Relaxed structures from a DFT study of N on Si's site at the Frank partial of interstitial type in Si (Fd-3m)

They can include metastable forms and reference structures, such as a clean host or a free molecule. Learned potentials proposed many of the starting structures, and made any amorphous part.

The defect in the dipole's cell (NSi623, charge +1, net moment 0.1 μB), relaxed in r2SCAN:
624
Lattice="20.0514 -20.3168 -0.0005 20.2121 20.3168 -0.0013 0 0 15.3992" pbc="T T T"
Si 25.352 -12.399 0.023
Si 18.636 -9.765 0.018
Si 14.115 -9.152 0.001
Si 20.884 -9.024 0.04
Si 14.138 -6.761 0.041
N 27.881 3.68 0.027
Si 25.565 6.854 0.026
Si 18.806 9.021 0.037
Si 21.052 9.776 0.013
Si 14.338 12.391 0.021
Si 25.367 -10.056 0.061
Si 27.657 -9.535 0.104
Si 27.653 -7.154 0.121
Si 20.909 -6.676 0.08
Si 29.924 -6.591 0.132
Si 23.186 -6.006 0.102
Si 16.373 -5.893 0.067
Si 23.223 -3.639 0.141
Si 16.391 -3.513 0.118
Si 11.806 -2.804 0.12
Si 18.67 -2.734 0.129
Si 21.055 2.755 0.123
Si 23.329 3.548 0.109
Si 16.47 3.604 0.139
Si 23.347 5.932 0.058
Si 16.507 5.979 0.099
Si 9.778 6.556 0.133
Si 18.787 6.67 0.076
Si 12.047 7.131 0.12
Si 12.042 9.512 0.103
Si 14.328 10.047 0.059
Si 29.942 -4.201 0.18
Si 25.508 -2.975 0.169
Si 18.725 -0.362 0.192
Si 21.001 0.383 0.192
Si 14.179 2.895 0.168
Si 9.759 4.159 0.178
Si 25.462 -0.579 0.295
Si 14.185 0.476 0.28
Si 11.921 -0.29 0.426
Si 27.744 -0.171 0.523
Si 8.294 -1.33 1.47
Si 31.314 1.345 1.466
Si 6.006 -1.128 1.594
Si 33.612 1.153 1.6
Si 26.965 3.724 1.648
Si 35.822 -1.943 1.737
Si 33.708 -1.112 1.655
Si 5.948 1.134 1.657
Si 3.835 1.96 1.738
Si 37.79 1.98 1.731
Si 22.075 18.355 1.73
Si 19.925 19.162 1.748
Si 19.728 -19.143 1.75
Si 17.529 -15.995 1.834
Si 6.383 -4.751 1.839
Si 8.504 -3.624 1.839
Si 31.018 3.649 1.762
Si 33.193 4.78 1.791
Si 22.126 16.014 1.833
Si 24.107 -16.057 1.872
Si 19.729 -15.205 1.855
Si 26.438 -13.252 1.948
Si 13.055 -13.205 1.857
Si 19.738 -12.875 1.897
Si 15.245 -12.232 1.883
Si 21.975 -12.151 1.921
Si 15.264 -9.872 1.923
Si 10.816 -9.544 1.89
Si 17.494 -9.018 1.946
Si 10.861 -7.17 1.887
Si 33.33 -4.745 1.902
Si 35.622 -4.247 1.869
Si 24.63 2.774 1.928
Si 6.356 4.739 1.902
Si 26.745 6.117 1.937
Si 28.846 7.284 1.88
Si 22.202 9.04 1.942
Si 28.893 9.648 1.891
Si 24.423 9.913 1.923
Si 17.708 12.152 1.918
Si 24.43 12.267 1.886
Si 19.941 12.885 1.895
Si 13.256 13.245 1.948
Si 26.613 13.242 1.864
Si 19.932 15.217 1.852
Si 28.74 -10.45 2.034
Si 21.999 -9.817 1.963
Si 24.277 -9.199 1.989
Si 31.005 -7.516 2.046
Si 24.299 -6.839 2.026
Si 17.519 -6.654 1.989
Si 12.984 -6.018 1.97
Si 19.782 -5.881 2.009
Si 12.975 -3.584 2.035
Si 19.908 3.532 2.045
Si 19.932 5.896 2.003
Si 13.116 6.202 2.049
Si 22.193 6.678 1.979
Si 15.398 6.822 2.021
Si 8.695 7.488 2.044
Si 15.416 9.185 1.986
Si 17.692 9.816 1.959
Si 10.961 10.425 2.034
Si 26.582 -6.235 2.054
Si 26.617 -3.837 2.095
Si 19.823 -3.514 2.05
Si 22.113 -2.785 2.067
Si 15.237 -2.73 2.05
Si 22.147 -0.398 2.122
Si 17.585 0.425 2.124
Si 17.616 2.8 2.067
Si 10.797 3.155 2.138
Si 13.081 3.796 2.084
Si 28.913 -3.27 2.174
Si 15.316 -0.336 2.177
Si 24.419 0.368 2.165
Si 10.881 0.719 2.427
Si 28.833 -0.884 2.516
Si 8.824 -0.063 3.333
Si 30.853 0.058 3.342
Si 5.026 -1.915 3.542
Si 34.615 1.938 3.537
Si 32.531 -1.597 3.585
Si 2.869 -1.151 3.645
Si 36.775 1.175 3.643
Si 7.149 1.601 3.575
Si 20.743 -18.34 3.679
Si 16.404 -15.232 3.748
Si 36.823 -1.14 3.661
Si 2.832 1.161 3.663
Si 34.429 4.231 3.716
Si 18.912 18.356 3.677
Si 20.811 -15.998 3.774
Si 23.032 -15.263 3.799
Si 23.068 -12.95 3.843
Si 16.41 -12.909 3.804
Si 18.626 -12.102 3.825
Si 11.956 -10.219 3.814
Si 9.71 -6.524 3.802
Si 5.179 -4.204 3.755
Si 9.73 -4.135 3.788
Si 32.25 -3.889 3.825
Si 27.925 2.83 3.787
Si 7.441 3.885 3.825
Si 29.961 4.177 3.785
Si 29.983 6.575 3.787
Si 32.115 7.731 3.791
Si 25.59 9.193 3.84
Si 27.741 10.277 3.817
Si 21.054 12.115 3.823
Si 27.785 12.639 3.796
Si 23.263 12.932 3.807
Si 16.618 12.954 3.841
Si 16.64 15.269 3.796
Si 23.222 15.253 3.765
Si 18.856 16.013 3.772
Si 25.351 -12.399 3.874
Si 25.368 -10.057 3.912
Si 18.64 -9.761 3.867
Si 14.116 -9.157 3.853
Si 20.89 -9.014 3.89
Si 14.138 -6.764 3.892
Si 20.92 -6.662 3.93
Si 16.372 -5.894 3.917
Si 21.111 2.754 3.943
Si 23.427 3.531 3.896
Si 23.355 5.913 3.897
Si 16.509 5.978 3.949
Si 18.789 6.668 3.925
Si 25.578 6.797 3.875
Si 18.807 9.019 3.887
Si 21.054 9.773 3.864
Si 14.328 10.046 3.911
Si 14.339 12.39 3.874
Si 27.656 -9.537 3.957
Si 27.655 -7.157 3.977
Si 29.93 -6.606 3.999
Si 23.2 -5.977 3.951
Si 23.248 -3.599 3.99
Si 16.391 -3.513 3.968
Si 25.534 -2.893 4.017
Si 11.806 -2.805 3.971
Si 18.671 -2.734 3.978
Si 18.728 -0.36 4.04
Si 21.007 0.383 4.037
Si 14.18 2.894 4.018
Si 16.471 3.603 3.99
Si 9.759 4.159 4.03
Si 9.779 6.556 3.984
Si 12.048 7.131 3.972
Si 12.043 9.512 3.956
Si 29.949 -4.225 4.062
Si 25.532 -0.465 4.12
Si 14.185 0.475 4.13
Si 11.922 -0.291 4.277
Si 27.794 0.289 4.265
Si 8.293 -1.33 5.32
Si 31.368 1.344 5.327
Si 6.005 -1.127 5.444
Si 33.728 -1.116 5.511
Si 5.946 1.135 5.506
Si 33.656 1.147 5.451
Si 19.725 -19.142 5.599
Si 35.837 -1.95 5.591
Si 3.833 1.96 5.588
Si 37.786 1.982 5.578
Si 22.073 18.357 5.58
Si 19.923 19.164 5.597
Si 24.102 -16.057 5.724
Si 17.518 -15.993 5.671
Si 19.721 -15.203 5.697
Si 13.07 -13.203 5.714
Si 19.738 -12.872 5.746
Si 15.253 -12.228 5.735
Si 10.81 -9.563 5.738
Si 10.859 -7.183 5.735
Si 6.382 -4.752 5.69
Si 35.626 -4.252 5.72
Si 8.503 -3.624 5.689
Si 31.177 3.647 5.686
Si 33.286 4.784 5.686
Si 28.842 7.221 5.726
Si 28.889 9.604 5.734
Si 24.434 12.252 5.732
Si 19.942 12.884 5.744
Si 26.612 13.24 5.715
Si 19.933 15.216 5.701
Si 22.124 16.017 5.682
Si 26.437 -13.253 5.799
Si 21.976 -12.147 5.77
Si 15.27 -9.87 5.774
Si 22.003 -9.811 5.812
Si 24.281 -9.187 5.837
Si 17.498 -9.016 5.796
Si 17.52 -6.654 5.838
Si 12.982 -6.024 5.82
Si 33.332 -4.741 5.752
Si 26.75 3.598 5.789
Si 6.352 4.739 5.753
Si 19.937 5.891 5.85
Si 26.732 6.042 5.795
Si 22.199 6.662 5.825
Si 22.207 9.028 5.787
Si 15.418 9.183 5.837
Si 17.693 9.814 5.81
Si 24.432 9.892 5.766
Si 17.709 12.15 5.768
Si 13.256 13.248 5.799
Si 28.741 -10.451 5.885
Si 31.008 -7.521 5.907
Si 24.306 -6.823 5.873
Si 26.588 -6.208 5.899
Si 19.783 -5.881 5.858
Si 26.625 -3.799 5.935
Si 12.975 -3.588 5.885
Si 19.82 -3.516 5.899
Si 22.108 -2.787 5.918
Si 15.237 -2.731 5.9
Si 24.498 2.75 5.874
Si 17.635 2.799 5.907
Si 19.938 3.528 5.878
Si 13.085 3.795 5.936
Si 13.119 6.199 5.899
Si 15.401 6.82 5.872
Si 8.694 7.487 5.895
Si 10.962 10.421 5.89
Si 28.904 -3.162 5.992
Si 22.141 -0.409 5.971
Si 15.318 -0.336 6.026
Si 17.589 0.424 5.972
Si 24.408 0.352 6.02
Si 10.8 3.155 5.989
Si 28.813 -0.716 6.284
Si 10.883 0.719 6.277
Si 8.825 -0.062 7.182
Si 30.856 0.077 7.197
Si 5.022 -1.912 7.391
Si 32.529 -1.588 7.431
Si 7.148 1.6 7.425
Si 34.632 1.939 7.399
Si 20.737 -18.338 7.53
Si 2.865 -1.149 7.496
Si 36.83 -1.143 7.515
Si 2.827 1.163 7.514
Si 36.787 1.172 7.498
Si 18.917 18.355 7.53
Si 20.796 -15.996 7.625
Si 23.022 -15.262 7.649
Si 16.446 -15.228 7.616
Si 9.71 -6.529 7.649
Si 5.176 -4.201 7.602
Si 9.731 -4.138 7.636
Si 29.957 4.171 7.631
Si 34.492 4.231 7.603
Si 29.985 6.566 7.645
Si 32.116 7.728 7.642
Si 27.787 12.627 7.64
Si 23.263 12.929 7.649
Si 16.644 15.267 7.647
Si 23.222 15.251 7.611
Si 18.858 16.012 7.622
Si 16.418 -12.905 7.657
Si 23.067 -12.948 7.693
Si 25.35 -12.395 7.723
Si 18.632 -12.099 7.676
Si 11.955 -10.223 7.664
Si 18.644 -9.757 7.718
Si 14.115 -9.159 7.702
Si 20.893 -9.01 7.74
Si 14.138 -6.766 7.741
Si 32.249 -3.878 7.671
Si 7.44 3.884 7.673
Si 25.579 6.779 7.726
Si 18.81 9.015 7.736
Si 25.59 9.179 7.692
Si 21.058 9.766 7.711
Si 27.744 10.26 7.659
Si 21.055 12.11 7.671
Si 14.341 12.391 7.723
Si 16.619 12.952 7.691
Si 25.369 -10.052 7.76
Si 27.657 -9.527 7.804
Si 27.654 -7.143 7.821
Si 20.923 -6.659 7.779
Si 29.921 -6.565 7.835
Si 23.202 -5.972 7.801
Si 16.373 -5.895 7.767
Si 23.249 -3.595 7.841
Si 16.391 -3.514 7.818
Si 11.806 -2.807 7.819
Si 18.67 -2.736 7.829
Si 21.07 2.751 7.823
Si 27.896 2.83 7.806
Si 23.348 3.532 7.808
Si 16.491 3.601 7.839
Si 23.346 5.911 7.758
Si 16.513 5.975 7.798
Si 9.779 6.554 7.833
Si 18.793 6.663 7.775
Si 12.049 7.127 7.821
Si 12.045 9.506 7.806
Si 14.329 10.046 7.759
Si 29.936 -4.162 7.885
Si 25.535 -2.887 7.869
Si 18.727 -0.363 7.891
Si 21.005 0.379 7.891
Si 14.193 2.893 7.868
Si 9.759 4.158 7.878
Si 25.526 -0.462 7.981
Si 14.189 0.475 7.979
Si 11.924 -0.291 8.126
Si 27.783 0.306 8.136
Si 8.293 -1.33 9.167
Si 31.369 1.353 9.185
Si 6.005 -1.127 9.293
Si 33.655 1.149 9.305
Si 35.831 -1.948 9.44
Si 33.721 -1.115 9.363
Si 5.945 1.134 9.356
Si 3.833 1.961 9.438
Si 37.786 1.981 9.437
Si 22.073 18.356 9.431
Si 19.725 -19.142 9.453
Si 17.519 -15.994 9.549
Si 6.382 -4.751 9.534
Si 8.503 -3.624 9.535
Si 31.178 3.654 9.533
Si 33.288 4.788 9.538
Si 22.126 16.015 9.53
Si 19.923 19.163 9.451
Si 24.102 -16.056 9.569
Si 19.722 -15.204 9.562
Si 26.437 -13.252 9.646
Si 13.072 -13.201 9.565
Si 19.739 -12.872 9.599
Si 15.254 -12.227 9.586
Si 21.976 -12.146 9.621
Si 15.27 -9.869 9.624
Si 10.81 -9.562 9.587
Si 17.499 -9.015 9.646
Si 10.859 -7.183 9.584
Si 33.33 -4.738 9.598
Si 35.625 -4.251 9.567
Si 6.352 4.74 9.6
Si 28.842 7.225 9.581
Si 22.206 9.03 9.641
Si 28.89 9.606 9.584
Si 24.427 9.901 9.609
Si 17.709 12.15 9.618
Si 24.432 12.258 9.575
Si 19.942 12.883 9.592
Si 26.611 13.241 9.555
Si 13.255 13.25 9.646
Si 19.933 15.216 9.551
Si 28.74 -10.449 9.73
Si 22.004 -9.811 9.662
Si 24.281 -9.186 9.687
Si 31.005 -7.512 9.736
Si 24.306 -6.823 9.723
Si 17.521 -6.653 9.688
Si 26.588 -6.207 9.748
Si 12.982 -6.024 9.669
Si 19.784 -5.88 9.708
Si 12.975 -3.588 9.734
Si 15.238 -2.731 9.75
Si 19.936 5.891 9.705
Si 26.728 6.053 9.667
Si 13.119 6.198 9.748
Si 22.197 6.665 9.684
Si 15.401 6.82 9.72
Si 8.694 7.489 9.742
Si 15.419 9.183 9.685
Si 17.694 9.814 9.657
Si 10.96 10.427 9.729
Si 26.625 -3.798 9.785
Si 19.821 -3.516 9.75
Si 28.901 -3.152 9.846
Si 22.109 -2.787 9.77
Si 22.141 -0.409 9.827
Si 17.591 0.424 9.826
Si 17.636 2.799 9.775
Si 24.497 2.753 9.756
Si 10.8 3.154 9.835
Si 19.939 3.528 9.762
Si 26.745 3.613 9.786
Si 13.085 3.794 9.781
Si 15.32 -0.336 9.877
Si 24.406 0.354 9.883
Si 10.882 0.719 10.125
Si 28.802 -0.704 10.152
Si 8.825 -0.063 11.031
Si 30.845 0.088 11.054
Si 5.027 -1.916 11.24
Si 32.515 -1.585 11.281
Si 2.869 -1.152 11.345
Si 7.149 1.6 11.274
Si 34.616 1.941 11.259
Si 20.742 -18.34 11.381
Si 36.82 -1.14 11.367
Si 2.831 1.161 11.364
Si 36.775 1.175 11.352
Si 18.91 18.356 11.381
Si 20.811 -15.998 11.477
Si 23.032 -15.262 11.499
Si 16.407 -15.233 11.483
Si 16.411 -12.909 11.511
Si 23.068 -12.949 11.542
Si 18.627 -12.102 11.527
Si 11.956 -10.219 11.513
Si 7.572 -7.674 11.485
Si 9.71 -6.522 11.496
Si 5.179 -4.204 11.451
Si 9.73 -4.133 11.484
Si 32.249 -3.88 11.518
Si 7.441 3.885 11.521
Si 29.96 4.18 11.478
Si 34.434 4.229 11.487
Si 29.984 6.577 11.501
Si 32.117 7.731 11.492
Si 25.583 9.212 11.539
Si 27.741 10.283 11.501
Si 21.054 12.115 11.52
Si 23.263 12.932 11.497
Si 16.617 12.954 11.54
Si 16.64 15.269 11.497
Si 23.223 15.252 11.46
Si 18.856 16.012 11.471
Si 25.352 -12.398 11.571
Si 25.368 -10.055 11.608
Si 18.64 -9.761 11.568
Si 14.116 -9.157 11.55
Si 20.891 -9.013 11.59
Si 14.138 -6.764 11.591
Si 20.921 -6.661 11.629
Si 16.373 -5.893 11.616
Si 23.352 5.919 11.618
Si 16.509 5.977 11.648
Si 18.789 6.668 11.625
Si 25.565 6.824 11.567
Si 18.807 9.019 11.586
Si 21.053 9.774 11.56
Si 14.328 10.046 11.607
Si 14.339 12.39 11.57
Si 27.657 -9.533 11.651
Si 27.654 -7.153 11.666
Si 29.924 -6.588 11.673
Si 23.201 -5.976 11.651
Si 29.942 -4.2 11.712
Si 23.248 -3.599 11.692
Si 16.392 -3.512 11.668
Si 25.534 -2.892 11.722
Si 11.806 -2.805 11.668
Si 18.672 -2.733 11.679
Si 18.732 -0.36 11.745
Si 21.111 2.756 11.704
Si 14.18 2.893 11.716
Si 23.424 3.537 11.718
Si 16.471 3.602 11.687
Si 9.759 4.159 11.726
Si 9.778 6.556 11.681
Si 12.047 7.131 11.668
Si 12.043 9.513 11.651
Si 25.526 -0.466 11.84
Si 21.013 0.383 11.75
Si 14.186 0.475 11.828
Si 27.915 2.856 11.802
Si 11.922 -0.291 11.975
Si 27.774 0.302 12.025
Si 8.295 -1.33 13.018
Si 6.006 -1.128 13.143
Si 31.33 1.361 13.055
Si 33.701 -1.107 13.216
Si 5.948 1.134 13.205
Si 33.623 1.159 13.161
Si 19.726 -19.143 13.302
Si 35.815 -1.941 13.291
Si 3.835 1.96 13.287
Si 37.787 1.98 13.286
Si 22.076 18.355 13.28
Si 19.925 19.162 13.299
Si 24.107 -16.057 13.421
Si 17.529 -15.995 13.389
Si 19.729 -15.204 13.405
Si 13.058 -13.208 13.42
Si 19.739 -12.874 13.447
Si 15.246 -12.233 13.438
Si 10.816 -9.541 13.433
Si 10.861 -7.168 13.432
Si 6.383 -4.751 13.386
Si 33.327 -4.743 13.446
Si 35.62 -4.247 13.417
Si 8.504 -3.624 13.386
Si 33.2 4.776 13.431
Si 28.844 7.291 13.421
Si 28.892 9.653 13.425
Si 24.43 12.268 13.427
Si 19.941 12.885 13.442
Si 26.613 13.242 13.408
Si 19.932 15.217 13.401
Si 22.126 16.014 13.381
Si 26.438 -13.252 13.496
Si 21.977 -12.149 13.47
Si 15.265 -9.872 13.474
Si 22.001 -9.815 13.511
Si 24.279 -9.195 13.536
Si 17.495 -9.018 13.495
Si 17.519 -6.654 13.537
Si 12.984 -6.018 13.518
Si 31.026 3.652 13.461
Si 6.356 4.739 13.451
Si 26.729 6.151 13.5
Si 22.191 6.68 13.531
Si 22.201 9.041 13.489
Si 15.417 9.185 13.534
Si 17.692 9.816 13.508
Si 24.422 9.915 13.46
Si 17.708 12.152 13.467
Si 13.255 13.247 13.494
Si 28.74 -10.449 13.581
Si 31.004 -7.513 13.588
Si 24.302 -6.834 13.571
Si 26.586 -6.227 13.594
Si 19.783 -5.881 13.557
Si 26.627 -3.823 13.627
Si 12.975 -3.584 13.584
Si 19.823 -3.514 13.6
Si 22.113 -2.785 13.62
Si 15.237 -2.73 13.599
Si 17.616 2.8 13.614
Si 19.908 3.533 13.595
Si 13.081 3.796 13.632
Si 19.931 5.897 13.554
Si 13.116 6.202 13.597
Si 15.398 6.822 13.57
Si 8.695 7.488 13.592
Si 10.96 10.426 13.58
Si 28.921 -3.223 13.668
Si 22.156 -0.399 13.683
Si 15.316 -0.336 13.726
Si 17.585 0.425 13.674
Si 24.629 2.783 13.695
Si 10.797 3.155 13.686
Si 24.433 0.363 13.75
Si 26.936 3.778 13.851
Si 28.804 -0.814 13.982
Si 10.882 0.72 13.975
Si 8.825 -0.063 14.882
Si 30.814 0.054 14.9
Si 5.027 -1.916 15.091
Si 32.504 -1.599 15.134
Si 7.15 1.6 15.124
Si 34.616 1.938 15.104
Si 20.744 -18.34 15.229
Si 2.869 -1.153 15.195
Si 36.824 -1.142 15.212
Si 2.832 1.161 15.213
Si 36.775 1.172 15.2
Si 18.913 18.355 15.228
Si 20.81 -15.998 15.325
Si 23.033 -15.263 15.349
Si 16.427 -15.231 15.317
Si 7.574 -7.672 15.342
Si 9.712 -6.521 15.349
Si 5.179 -4.204 15.303
Si 9.73 -4.133 15.336
Si 34.462 4.23 15.305
Si 29.632 4.254 15.345
Si 29.968 6.623 15.341
Si 32.111 7.751 15.339
Si 16.639 15.271 15.345
Si 23.223 15.252 15.312
Si 18.855 16.012 15.321
Si 16.412 -12.909 15.357
Si 23.068 -12.95 15.392
Si 18.626 -12.105 15.376
Si 11.953 -10.204 15.362
Si 32.251 -3.892 15.372
Si 7.441 3.885 15.373
Si 25.577 9.232 15.394
Si 27.744 10.285 15.359
Si 21.053 12.117 15.372
Si 23.264 12.932 15.353
Si 16.617 12.956 15.39
